Relaxed surfaces of Li2CaSiO4 (I-42m)

Miller indices refer to the conventional cell with roughly a = 5.0 Å, c = 6.5 Å. A slab's termination, or an adsorbate's site, needn't be the most stable one. Unless it was free, the lattice is the bulk crystal's, which may come from another functional.

A (100) slab (7 Ca, 14 Li, 28 O and 7 Si atoms), relaxed in r2SCAN with the first 20 atoms held:
56
Lattice="5.0153 0 0 0 6.5318 0 0 0 31.9813" pbc="T T F"
Ca 0 0 13.483
Li 2.508 1.633 13.483
Si 0 3.266 13.483
Li 2.508 4.899 13.483
O 0.958 2.346 14.441
O 4.058 4.186 14.441
O 3.465 0.92 15.033
O 1.55 5.612 15.033
Si 2.508 0 15.991
Li 0 1.633 15.991
Ca 2.508 3.266 15.991
Li 0 4.899 15.991
O 1.55 0.92 16.948
O 3.465 5.612 16.948
O 4.058 2.346 17.541
O 0.958 4.186 17.541
Ca 0 0 18.498
Li 2.508 1.633 18.498
Si 0 3.266 18.498
Li 2.508 4.899 18.498
O 4.35 2.02 7.563
O 0.665 4.512 7.563
Si 0 3.266 8.347
Ca 0 0 8.36
Li 2.828 1.993 8.635
Li 2.188 4.539 8.635
O 1.148 2.588 9.362
O 3.868 3.943 9.362
O 3.533 0.852 10.014
O 1.482 5.68 10.014
Li 0.048 1.67 10.894
Li 4.967 4.861 10.894
Si 2.508 0 10.961
Ca 2.508 3.266 11.096
O 1.59 0.974 11.917
O 3.425 5.558 11.917
O 4.085 2.314 12.533
O 0.931 4.218 12.533
O 0.931 2.314 19.449
O 4.085 4.218 19.449
O 3.425 0.974 20.064
O 1.59 5.558 20.064
Ca 2.508 3.266 20.885
Si 2.508 0 21.02
Li 4.967 1.67 21.087
Li 0.048 4.861 21.087
O 1.482 0.852 21.967
O 3.533 5.68 21.967
O 3.868 2.588 22.619
O 1.148 3.943 22.619
Li 2.188 1.993 23.346
Li 2.828 4.539 23.346
Ca 0 0 23.622
Si 0 3.266 23.634
O 0.665 2.02 24.418
O 4.35 4.512 24.418
